Relaxed structures: amorphous SiO2/HfO2 with an oxide layer of 50% Nb and 50% Sr

Each slab has the added oxide between SiO2 below and HfO2 above. Learned potentials melted, quenched and relaxed it. DFT then relaxed only its middle, for up to 12 steps.

A slab (Hf24Nb4O110Si24Sr4), relaxed in r2SCAN:
166
Lattice="10.5 0 0 0 10.5 0 0 0 29" pbc="T T F"
O 3.533 9.895 5.028
O 1.272 0.677 5.117
O 3.287 2.171 5.084
O 3.229 7.18 5.377
O 9.991 2.781 5.471
Si 2.821 0.724 5.631
O 2.45 4.68 5.595
O 9.232 0.253 5.82
O 5.011 3.895 5.772
Si 0.002 1.269 5.878
O 7.404 2.807 5.927
Si 3.462 3.5 5.991
Si 3.416 8.642 6.059
Si 2.376 6.126 6.289
Si 8.826 3.444 6.399
O 8.62 5.064 6.498
O 0.836 6.633 6.451
Si 6.089 3.212 6.775
O 1.993 8.897 6.854
O 7.237 9.408 6.946
O 4.726 8.61 6.992
Si 8.752 9.887 7.12
O 3.221 0.674 7.237
O 6.768 6.92 7.191
O 9.786 8.64 7.292
O 0.48 1.343 7.437
Si 0.744 7.982 7.381
O 5.498 1.942 7.597
O 3.233 3.182 7.59
Si 7.53 5.58 7.613
Si 6.188 8.374 7.609
O 6.457 4.384 7.826
O 3.021 6.167 7.804
O 9.069 2.975 7.941
Si 3.953 1.817 8.139
O 8.807 0.345 8.439
Si 9.789 1.639 8.498
O 1.204 7.686 8.938
O 8.338 5.812 8.959
Si 2.58 6.818 9.245
O 6.135 8.505 9.214
O 3.748 1.571 9.685
O 3.721 7.756 9.927
O 10.286 1.746 10.044
Si 8.232 5.061 10.372
O 2.181 5.75 10.353
Si 5.099 8.484 10.463
O 6.88 4.196 10.579
O 9.582 4.195 10.553
O 4.721 9.979 10.879
O 1.57 3.353 11.026
Si 0.004 3.004 11.086
Si 4.107 0.966 11.168
O 8.207 6.259 11.407
O 4.011 4.247 11.521
Si 2.456 4.629 11.48
O 5.793 7.814 11.746
O 5.359 1.832 11.758
Sr 1.034 9.424 11.754
O 2.846 0.8 12.129
Nb 5.808 3.79 12.146
O 10.235 7.584 12.316
O 10.122 2.668 12.628
Si 9.074 6.601 12.727
O 7.565 3.109 12.93
O 1.871 5.151 12.918
O 5.996 5.539 12.934
Si 6.22 7.127 13.182
O 9.346 5.115 13.468
Si 9 3.503 13.563
O 7.835 7.346 13.606
Sr 6.337 0.776 13.948
O 5.188 3.246 13.92
O 1.247 9.743 14.082
O 5.42 7.849 14.361
Sr 2.415 1.319 14.575
Nb 1.956 5.902 14.681
O 3.769 5.388 14.833
O 0.406 7.171 14.766
O 9.129 2.885 15.048
O 8.664 0.113 15.056
Si 1.209 8.561 15.137
Si 4.753 4.137 15.217
O 2.69 7.785 15.206
O 4.454 0.164 15.462
O 3.874 2.98 15.927
Sr 8.58 8.172 15.948
O 1.324 4.891 16.027
O 5.987 4.727 16.053
O 6.827 1.691 16.208
Hf 4.597 8.429 16.182
Nb 8.69 1.403 16.289
O 0.567 8.969 16.558
O 6.399 9.178 16.627
O 0.174 1.66 16.914
Hf 4.887 1.538 16.971
O 5.048 6.931 17.525
O 3.017 1.141 17.725
O 3.371 9.133 17.716
O 8.536 0.06 17.937
O 7.925 3.729 17.959
Hf 6.391 5.001 17.977
O 2.496 6.839 18.026
Hf 1.382 5.189 18.107
O 7.644 7.288 18.136
O 2.532 3.522 18.16
O 5.262 3.249 18.277
O 10.448 6.638 18.333
Nb 1.288 1.95 18.391
Hf 1.301 8.468 18.391
O 0.092 3.792 18.616
Hf 6.69 9.322 18.589
O 5.425 0.473 18.651
O 1.144 0.005 18.887
Hf 4.048 7.065 19.391
Hf 3.613 10.364 19.411
Hf 8.916 3.35 19.639
O 5.169 5.357 19.634
Hf 8.953 7.094 19.615
Hf 3.882 3.666 19.672
O 5.165 8.713 19.729
Hf 9.571 0.053 19.759
O 10.336 8.643 19.782
O 0.005 1.843 19.909
O 2.575 5.261 20.032
O 2.884 1.798 20.114
O 8.122 5.252 20.103
O 2.609 8.613 20.091
O 7.946 8.921 20.139
O 7.998 1.634 20.15
O 3.871 0.004 21.757
O 3.872 3.501 21.758
O 9.124 3.496 21.774
O 3.873 7.003 21.754
O 9.124 6.998 21.774
O 9.122 10.494 21.771
O 6.596 0.007 21.964
O 1.346 3.501 21.956
O 6.598 3.504 21.962
O 1.343 7.001 21.951
O 6.6 7.006 21.963
O 1.344 10.498 21.952
Hf 2.463 1.751 22.238
Hf 2.462 5.253 22.238
Hf 2.462 8.751 22.236
Hf 7.714 1.754 22.258
Hf 7.715 5.254 22.258
Hf 7.714 8.757 22.257
Hf 5.123 0.006 23.346
Hf 5.124 3.505 23.345
Hf 5.124 7.006 23.343
Hf 10.383 3.498 23.353
Hf 10.382 6.999 23.353
Hf 10.382 10.497 23.351
O 9.091 1.748 23.727
O 3.833 1.758 23.714
O 9.087 5.246 23.731
O 3.831 5.258 23.712
O 3.832 8.755 23.71
O 9.087 8.754 23.73
O 1.034 1.747 23.77
O 6.274 1.757 23.78
O 1.03 5.252 23.77
O 6.272 5.256 23.775
O 1.031 8.746 23.77
O 6.271 8.757 23.776

A slab (Hf24Nb4O110Si24Sr4), relaxed in r2SCAN:
166
Lattice="10.5 0 0 0 10.5 0 0 0 29" pbc="T T F"
O 6.418 1.572 5.112
O 6.151 4.342 5.138
O 4.098 6.416 5.114
O 1.29 6.825 5.158
O 8.534 3.008 5.285
O 9.166 7.465 5.258
O 7.341 9.453 5.419
O 0.769 2.7 5.684
Si 6.956 3.012 5.682
O 10.021 4.987 5.747
Si 5.498 5.743 5.746
O 6.619 6.899 5.69
O 4.811 10.078 5.678
Si 6.309 0.128 5.872
Si 10.364 6.546 5.888
Si 2.75 7.057 5.853
Si 7.791 7.989 5.972
O 2.642 0.963 6.142
Si 9.867 3.431 6.093
O 2.774 8.665 6.083
Si 3.431 10.082 6.506
Si 2.055 2.389 6.641
O 3.116 3.634 6.661
O 2.64 6.227 7.246
O 6.863 2.955 7.315
O 5.06 5.32 7.252
O 6.517 0.387 7.457
O 10.346 6.828 7.499
Si 3.524 4.917 7.605
O 8.091 8.083 7.58
O 9.66 3.035 7.668
O 3.594 10.123 8.113
O 1.585 2.335 8.199
Si 6.589 1.735 8.342
Si 9.029 7.041 8.419
O 8.13 5.674 8.593
Si 0.231 2.924 8.917
O 5.07 1.953 8.961
O 3.427 4.857 9.188
O 7.648 1.508 9.493
O 6.09 7.066 9.536
O 0.859 4.259 9.627
Si 3.169 9.686 9.642
O 9.755 7.634 9.717
Si 7.007 5.744 9.772
O 1.582 9.261 9.783
O 6.198 4.357 9.964
O 10.027 2.101 10.14
Si 2.374 4.301 10.257
O 4.212 8.591 10.319
Si 4.22 1.884 10.35
O 2.926 2.817 10.542
O 3.559 0.438 10.585
Si 0.384 8.422 10.625
Si 5.709 8.095 10.738
Si 8.541 1.888 10.778
O 6.929 9.142 11.058
O 7.641 6.074 11.266
Si 6.31 3.565 11.409
O 5.326 2.289 11.48
O 7.877 3.169 11.508
O 9.732 9.243 11.5
O 2.462 5.125 11.641
O 1.141 7.53 11.681
O 8.334 0.756 11.905
Si 8.222 9.642 12.008
O 5.482 7.226 12.145
O 10.175 4.63 12.485
O 5.879 4.611 12.565
Si 6.608 6.064 12.563
Nb 1.302 4.576 13.118
Sr 3.028 7.496 13.174
Sr 9.821 7.097 13.29
O 8.048 9.092 13.509
O 2.133 2.953 13.633
O 7.436 6.297 13.863
O 0.905 0.948 14.194
O 1.388 5.973 14.279
O 1.402 8.708 14.619
O 4.139 5.916 14.946
Si 0.797 10.1 15.093
O 9.076 4.215 15.202
Nb 2.145 2.136 15.349
Sr 8.858 1.946 15.574
O 3.853 2.974 15.607
O 9.769 10.052 15.626
Hf 7.983 5.622 15.749
O 9.289 7.215 15.71
Hf 8.016 8.917 15.676
O 7.044 0.143 16.125
O 1.054 3.282 16.159
O 6.295 4.234 16.19
Nb 4.415 4.707 16.197
O 6.684 7.429 16.21
O 1.818 0.265 16.286
Sr 1.143 7.079 16.698
O 2.851 4.944 17.481
O 8.019 8.943 17.83
O 7.846 2.165 17.873
O 7.87 5.523 17.882
O 5.353 2.047 18.02
O 2.539 2.108 18
O 0.179 5.229 17.988
O 5.237 5.58 17.978
Hf 6.651 0.319 18.095
O 0.021 2.057 18.068
O 0.346 9.111 18.06
O 5.384 9.075 18.078
Hf 6.622 7.356 18.235
Hf 1.231 0.369 18.317
Nb 1.298 3.709 18.331
Hf 6.632 3.77 18.337
O 2.921 7.368 19.008
O 2.842 0.056 19.421
Hf 3.816 5.621 19.446
Hf 4 1.99 19.48
Hf 9.108 2.031 19.549
Hf 9.292 5.594 19.511
Hf 9.372 8.937 19.459
O 8.076 0.252 19.565
Hf 4.054 8.937 19.558
O 2.647 3.894 19.744
O 8.054 7.274 19.683
O 8.048 3.828 19.788
O 5.248 3.777 19.91
O 0.053 0.325 20.007
O 5.301 0.341 19.97
O 0.093 3.712 19.968
O 0.011 7.218 20.007
O 5.303 7.217 19.98
O 4.137 2.02 21.627
O 9.387 2.02 21.63
O 4.137 5.522 21.627
O 9.387 5.521 21.63
O 4.138 9.02 21.627
O 9.388 9.018 21.629
O 1.415 2.017 21.829
O 6.666 2.019 21.825
O 1.415 5.517 21.828
O 6.666 5.518 21.824
O 1.416 9.017 21.826
O 6.665 9.02 21.824
Hf 0.305 0.265 22.114
Hf 5.555 0.27 22.111
Hf 0.303 3.766 22.115
Hf 5.554 3.77 22.11
Hf 0.303 7.266 22.115
Hf 5.553 7.269 22.11
Hf 2.891 2.017 23.214
Hf 8.14 2.018 23.215
Hf 2.891 5.516 23.215
Hf 8.14 5.518 23.215
Hf 2.892 9.015 23.213
Hf 8.139 9.018 23.214
O 1.746 0.266 23.64
O 4.188 0.268 23.584
O 6.995 0.269 23.637
O 9.437 0.267 23.587
O 1.745 3.767 23.642
O 4.186 3.769 23.583
O 6.995 3.77 23.638
O 9.436 3.77 23.588
O 1.747 7.266 23.639
O 4.187 7.269 23.586
O 6.995 7.269 23.636
O 9.436 7.269 23.589

A slab (Hf24Nb4O110Si24Sr4), relaxed in r2SCAN:
166
Lattice="10.5 0 0 0 10.5 0 0 0 30" pbc="T T F"
O 2.559 4.74 5.492
O 4.433 6.752 5.505
O 5.259 4.156 5.561
O 10.474 4.151 5.829
Si 4.066 5.213 5.939
O 2.59 8.597 5.938
O 5.955 1.586 6.046
O 5.133 9.379 6.001
O 7.864 3.404 6.239
O 10.284 9.016 6.216
Si 4.122 8.143 6.345
Si 6.244 3.152 6.426
Si 1.242 4.993 6.443
O 0.971 6.608 6.475
O 7.634 10.082 6.503
Si 1.165 8.214 6.646
Si 6.064 0.06 6.66
Si 9.262 3.897 6.904
Si 8.955 9.348 7.142
O 3.843 5.244 7.538
O 9.126 5.378 7.545
O 8.441 7.936 7.716
O 4.256 7.725 7.943
O 5.896 3.523 7.972
O 1.379 4.453 7.995
O 9.848 2.943 8.118
O 5.434 0.229 8.16
O 1.408 8.662 8.179
O 6.817 6.023 8.319
Si 8.358 6.497 8.396
O 9.446 10.3 8.356
Si 3.867 6.323 8.732
Si 6.134 4.733 9.033
Si 0.545 3.571 9.092
O 3.678 1.631 9.376
O 2.41 6.474 9.36
O 1.174 2.115 9.516
Si 5.114 0.907 9.561
Si 1.683 7.885 9.608
O 4.856 5.492 9.747
Si 9.078 0.175 9.902
O 8.456 6.904 9.994
O 8.553 1.69 10.072
O 7.25 4.13 10.066
O 6.051 1.928 10.306
O 2.821 8.746 10.323
O 7.955 9.571 10.305
Si 2.488 1.892 10.388
O 0.477 4.49 10.399
O 4.904 10.237 10.637
Si 7.423 2.65 10.74
O 0.513 7.603 10.683
O 10.348 0.084 10.941
Si 7.896 8.089 11.001
Si 3.589 9.687 11.309
O 2.41 0.471 11.396
O 2.606 3.132 11.364
O 6.395 7.869 11.58
Si 1.399 4.244 11.753
Si 0.83 0.128 12.216
O 2.403 5.429 12.22
Si 0.051 7.815 12.248
O 8.98 8.159 12.207
O 7.666 2.771 12.316
O 5.273 3.889 12.469
O 0.982 9.095 12.74
O 4.044 9.071 12.7
O 0.416 3.617 12.798
Si 5.462 8.074 12.946
O 4.663 6.681 13.161
Nb 3.973 4.862 13.283
O 0.899 1.107 13.412
O 0.203 6.671 13.355
Nb 6.747 3.497 13.881
O 6.215 8.79 14.104
O 2.986 3.596 14.26
Hf 0.946 2.885 14.614
O 6.246 2.098 14.813
O 8.093 4.417 14.77
O 5.355 4.805 14.859
Si 0.438 6.333 14.949
Sr 2.885 9.237 15.119
O 0.638 4.777 15.186
O 1.567 7.317 15.543
O 9.873 2.033 15.639
O 9.717 6.77 16.002
O 4.468 7.524 16.041
O 1.849 1.724 16.111
Sr 6.46 9.208 16.346
Sr 4.323 2.522 16.353
O 0.043 9.796 16.444
Nb 5.288 6.014 16.494
O 7.036 6.781 16.524
Hf 8.462 5.185 16.601
O 4.26 10.363 16.663
Nb 0.162 1.06 16.993
O 3.822 4.845 17.125
O 6.671 4.383 17.303
Hf 0.567 7.955 17.347
O 9.847 4.121 17.54
O 2.139 8.946 17.88
O 9.258 1.162 18.326
Hf 3.444 10.445 18.439
O 1.436 6.255 18.48
O 1.643 1.075 18.624
O 4.939 1.389 18.594
O 5.189 6.42 18.673
O 8.49 5.813 18.831
Hf 3.276 5.261 19.001
O 9.924 8.225 18.992
Hf 0.046 4.815 19.229
Hf 6.595 4.797 19.258
O 1.927 3.833 19.454
O 4.763 3.932 19.68
O 6.993 8.455 19.796
O 4.038 9.062 19.754
O 7.249 3.086 19.948
Hf 8.725 1.629 20.174
Hf 8.594 7.33 20.189
Hf 5.337 2.06 20.338
O 10.142 3.129 20.282
Hf 1.484 2.04 20.372
Hf 5.271 7.686 20.398
Sr 1.634 8.12 20.401
O 3.386 1.234 20.745
O 3.502 6.394 20.708
O 10.476 0.683 20.814
O 6.92 0.785 20.788
O 6.846 6.111 20.817
O 10.307 6.176 20.78
O 1.67 4.378 22.404
O 5.171 4.379 22.404
O 8.672 4.378 22.403
O 1.671 9.627 22.405
O 5.17 9.628 22.405
O 8.673 9.628 22.406
O 1.671 1.653 22.598
O 5.171 1.654 22.6
O 8.668 1.654 22.597
O 1.67 6.905 22.596
O 5.171 6.905 22.599
O 8.67 6.904 22.597
Hf 3.42 0.538 22.888
Hf 6.92 0.539 22.889
Hf 10.419 0.539 22.887
Hf 3.42 5.79 22.886
Hf 6.92 5.79 22.887
Hf 10.42 5.789 22.886
Hf 1.671 3.124 23.987
Hf 5.171 3.125 23.987
Hf 8.67 3.125 23.987
Hf 1.671 8.374 23.988
Hf 5.171 8.375 23.989
Hf 8.672 8.374 23.989
O 3.421 1.978 24.413
O 6.92 1.977 24.416
O 10.42 1.978 24.41
O 3.419 4.419 24.36
O 6.922 4.418 24.36
O 10.419 4.419 24.36
O 3.42 7.227 24.412
O 6.921 7.226 24.414
O 10.421 7.227 24.412
O 3.42 9.668 24.364
O 6.92 9.667 24.363
O 10.421 9.669 24.363

A slab (Hf24Nb4O110Si24Sr4), relaxed in r2SCAN:
166
Lattice="10.5 0 0 0 10.5 0 0 0 29" pbc="T T F"
O 8.712 0.802 5.014
O 0.924 1.578 5.129
O 3.571 0.845 5.181
O 3.072 6.178 5.17
O 9.361 3.34 5.256
O 2.744 3.464 5.27
O 6.132 10.405 5.412
O 8.337 8.736 5.456
Si 9.87 1.815 5.594
O 0.664 5.128 5.577
O 4.128 8.732 5.64
Si 2.43 1.911 5.698
O 8.807 6.131 5.666
Si 2.249 4.91 5.818
Si 7.721 10.218 5.758
Si 4.583 10.281 5.939
Si 9.651 4.77 6
Si 3.612 7.319 6.226
Si 8.448 7.494 6.496
O 4.711 6.505 7.104
O 9.931 1.533 7.197
O 7.008 7.413 7.19
O 2.352 7.602 7.236
O 2.51 1.845 7.325
O 2.392 4.998 7.443
O 7.852 10.403 7.37
O 4.439 0.126 7.542
O 9.295 4.494 7.572
O 9.434 7.773 7.774
O 7.606 2.42 7.866
O 6.715 4.896 7.954
Si 6.062 6.389 7.965
Si 8.604 1.15 8.051
Si 3.667 1.329 8.344
Si 7.96 3.932 8.325
Si 2.115 6.365 8.275
O 4.771 2.489 8.72
O 0.736 6.542 9.027
Si 9.846 7.31 9.269
O 3.248 6.503 9.412
O 9.018 0.72 9.528
O 5.961 6.856 9.504
O 3.167 0.576 9.658
O 8.299 3.835 9.905
O 9.831 8.682 10.101
Si 4.401 3.248 10.237
O 9.045 6.241 10.189
O 2.857 3.792 10.354
Si 9.848 10.246 10.506
O 0.87 0.209 10.582
O 5.345 4.545 10.693
O 2.524 8.645 10.772
Si 2.379 10.261 10.804
O 0.245 4.245 10.915
Si 9.215 4.75 10.885
Si 5.644 6.155 10.915
Si 2.954 7.097 10.888
O 4.679 2.197 11.472
Si 1.768 4.452 11.47
O 1.883 6.114 11.558
O 4.381 6.876 11.648
O 6.857 6.514 11.928
O 9.151 10.341 11.936
O 2.992 0.259 12.203
O 8.562 4.703 12.388
Si 4.395 0.955 12.546
O 5.633 10.467 12.781
O 2.149 3.93 12.905
O 10.367 2.031 12.999
Sr 7.535 8.919 13.051
Si 7.674 5.804 13.215
Si 9.363 0.882 13.262
O 7.791 1.316 13.46
Sr 4.435 4.011 13.602
O 8.637 6.904 13.875
O 4.394 1.657 14.028
O 6.418 5.497 14.216
O 9.653 10.26 14.395
Nb 6.306 1.014 14.627
Sr 0.531 3.437 14.706
O 7.105 9.908 15.217
O 6.576 2.713 15.358
O 3.995 5.377 15.423
O 9.042 4.736 15.559
O 2.473 0.013 15.669
O 2.737 2.98 15.86
O 4.883 7.962 15.944
Nb 5.571 6.268 15.992
Hf 9.069 6.751 15.997
O 9.187 1.746 16.069
O 10.086 8.433 16.114
O 7.246 7.41 16.223
O 5.293 0.603 16.349
Nb 3.469 1.254 16.421
Nb 9.337 10.327 16.395
Hf 8.089 3.346 16.638
O 1.184 5.459 16.596
O 6.66 4.959 17.01
Sr 1.949 8.547 17.041
Hf 2.976 4.595 17.055
Hf 6.162 9.132 17.225
O 7.941 10.146 17.578
O 0.16 10.482 17.736
O 4.498 6.018 17.908
O 4.265 3.322 18.116
O 9.593 3.697 18.066
O 9.29 6.554 18.057
O 4.396 9.388 18.092
O 2.979 1.119 18.182
O 7.161 2.88 18.546
Hf 0.366 5.285 18.526
O 1.846 3.909 18.707
Hf 5.83 4.444 18.785
O 6.844 7.977 18.834
O 1.907 6.591 18.947
O 1.855 9.209 19.44
Hf 0.225 10.34 19.749
Hf 2.983 2.684 19.843
Hf 8.681 3.31 19.838
Hf 3.614 6.757 19.817
Hf 8.269 7.072 19.758
Hf 3.532 10.209 19.751
O 7.362 5.156 19.889
O 9.682 8.563 20.248
O 1.77 1.211 20.276
O 4.526 1.467 20.327
O 9.622 1.56 20.255
O 4.416 4.951 20.295
O 9.93 4.973 20.318
O 4.428 8.444 20.4
O 3.24 3.228 21.956
O 8.494 3.246 21.956
O 3.245 6.717 21.962
O 8.498 6.745 21.954
O 3.239 10.24 21.965
O 8.492 10.235 21.964
O 5.769 3.237 22.143
O 5.771 6.733 22.145
O 0.517 3.239 22.157
O 0.524 6.74 22.154
O 0.518 10.236 22.17
O 5.764 10.238 22.159
Hf 4.648 1.488 22.446
Hf 9.905 1.489 22.448
Hf 4.649 4.983 22.44
Hf 9.905 4.992 22.441
Hf 4.656 8.482 22.443
Hf 9.905 8.486 22.453
Hf 1.989 3.235 23.545
Hf 7.233 3.241 23.536
Hf 1.988 6.731 23.547
Hf 7.238 6.737 23.536
Hf 7.236 10.238 23.544
Hf 1.989 10.235 23.553
O 3.279 1.488 23.922
O 8.525 1.495 23.91
O 3.278 4.974 23.916
O 8.525 4.995 23.907
O 3.28 8.479 23.91
O 8.528 8.488 23.919
O 0.838 1.489 23.978
O 6.086 1.494 23.969
O 0.835 4.989 23.974
O 6.084 4.988 23.965
O 0.84 8.481 23.983
O 6.089 8.484 23.968

A slab (Hf24Nb4O110Si24Sr4), relaxed in r2SCAN:
166
Lattice="10.5 0 0 0 10.5 0 0 0 30" pbc="T T F"
O 4.519 5.859 5.452
O 6.736 7.377 5.591
O 4.384 8.617 5.554
O 4.951 3.143 5.787
O 8.844 5.83 5.93
O 5.227 0.574 5.989
Si 5.155 7.275 5.975
O 8.979 3.137 6.128
O 2.621 10.382 6.241
O 0.638 4.596 6.386
Si 4.517 4.554 6.443
Si 8.043 7.101 6.526
Si 4.161 9.939 6.46
O 8.569 0.456 6.635
Si 9.541 4.578 6.645
O 9.036 8.365 6.588
O 1.422 2.11 6.696
Si 5.426 1.963 6.804
O 3.075 4.313 7.137
Si 8.461 1.982 7.15
Si 1.598 0.597 7.277
Si 1.624 3.633 7.25
O 6.899 2.22 7.369
Si 9.264 9.726 7.425
O 0.322 10.137 7.469
O 5.689 4.797 7.55
O 5.017 7.252 7.602
O 7.51 6.721 8.024
O 4.37 9.854 8.1
O 4.508 1.939 8.158
O 9.303 4.631 8.279
Si 6.006 6.187 8.322
O 9.339 2.092 8.532
O 2.257 0.732 8.755
O 1.1 3.578 8.803
Si 3.866 0.668 8.941
O 8.564 9.489 8.892
Si 10.008 3.449 9.164
O 5.742 5.965 9.854
O 0.368 8.983 10.153
Si 9.32 9.135 10.3
O 4.065 0.492 10.544
O 9.68 3.851 10.671
O 8.762 7.75 11.098
O 5.653 8.88 11.241
Sr 1.611 10.432 11.329
O 9 10.259 11.508
Si 5.06 10.245 11.656
Sr 6.199 6.741 11.815
O 0.569 2.018 11.885
O 6.133 0.892 12.023
Si 9.8 2.942 11.984
O 8.264 2.451 12.222
Si 9.294 7.468 12.59
O 0.385 7.367 12.932
Si 7.122 1.649 13.02
O 8.551 6.074 13.016
O 3.969 10.004 12.961
Si 9.269 10.215 13.124
O 10.091 3.865 13.333
O 8.74 8.668 13.588
O 0.258 10.473 13.55
O 8.07 0.586 13.916
O 6.184 2.642 13.865
O 4.436 7.466 13.878
O 2.303 6.006 14.037
Si 9.227 5.014 14.071
Sr 1.493 2.062 14.227
Si 4.541 9.092 14.216
O 6.112 9.478 14.294
O 4.763 4.85 14.374
Si 0.95 6.828 14.375
Si 3.811 6.14 14.657
Si 5.145 3.305 14.94
O 10.319 5.818 14.933
O 8.035 4.439 14.953
O 3.798 2.474 15.144
O 1.002 7.935 15.583
Nb 7.485 9.323 15.65
O 3.811 9.397 15.646
O 3.564 6.414 16.212
O 9.341 9.88 16.157
O 6.033 3.331 16.32
O 5.991 7.872 16.295
O 8.68 2.012 16.436
O 8.439 7.637 16.399
O 1.272 1.317 16.45
Nb 7.957 3.655 16.695
O 9.683 4.457 17.046
O 6.825 10.276 17
Nb 10.277 8.187 17.07
Sr 3.558 1.04 17.158
Hf 4.02 8.05 17.214
Hf 10.148 0.952 17.387
O 7.135 5.291 17.732
Hf 6.985 7.249 17.859
O 0.115 6.742 18.113
O 0.341 9.616 18.237
O 2.696 8.81 18.41
O 4.343 6.461 18.702
O 5.518 8.643 18.723
O 0.233 2.442 18.82
O 8.304 8.477 18.806
O 8.377 3.339 18.946
Hf 10.31 4.562 18.866
O 8.659 0.643 18.952
O 5.267 0.99 19.068
O 1.876 4.459 19.194
O 5.238 3.903 19.316
Hf 6.891 10.259 19.261
O 2.483 0.863 19.616
Hf 7.18 4.757 19.7
Nb 3.63 4.971 19.656
O 9.036 5.752 20.013
O 6.672 6.639 20.042
Hf 1.636 9.596 19.973
Hf 8.973 1.889 20.53
Hf 1.507 2.342 20.513
Hf 4.927 7.714 20.545
Hf 5.348 2.226 20.604
Hf 8.719 7.669 20.601
O 7.054 1.056 20.847
O 0.178 0.83 20.887
O 10.43 8.621 20.917
O 3.439 3.251 20.98
O 10.324 3.54 21.017
O 3.389 8.937 20.999
O 6.872 8.885 21.01
O 3.738 6.035 21.099
O 6.903 3.501 21.173
O 1.673 2.307 22.719
O 5.166 2.305 22.721
O 8.66 2.304 22.721
O 1.67 7.563 22.695
O 5.163 7.558 22.699
O 8.662 7.559 22.695
O 1.67 4.833 22.904
O 5.165 4.831 22.915
O 8.666 4.83 22.91
O 1.672 10.09 22.893
O 5.175 10.088 22.896
O 8.67 10.088 22.894
Hf 3.417 3.715 23.207
Hf 6.915 3.717 23.208
Hf 10.418 3.719 23.202
Hf 3.422 8.971 23.174
Hf 6.92 8.97 23.177
Hf 10.421 8.973 23.173
Hf 1.673 1.049 24.297
Hf 5.173 1.049 24.3
Hf 8.671 1.049 24.299
Hf 1.669 6.311 24.284
Hf 5.166 6.311 24.291
Hf 8.667 6.311 24.286
O 10.417 7.603 24.645
O 3.419 2.343 24.681
O 6.915 2.345 24.682
O 10.42 2.344 24.672
O 3.414 5.161 24.727
O 6.918 5.164 24.725
O 10.42 5.163 24.72
O 3.415 7.603 24.652
O 6.915 7.603 24.653
O 3.423 10.399 24.711
O 6.924 10.4 24.716
O 10.422 10.401 24.711
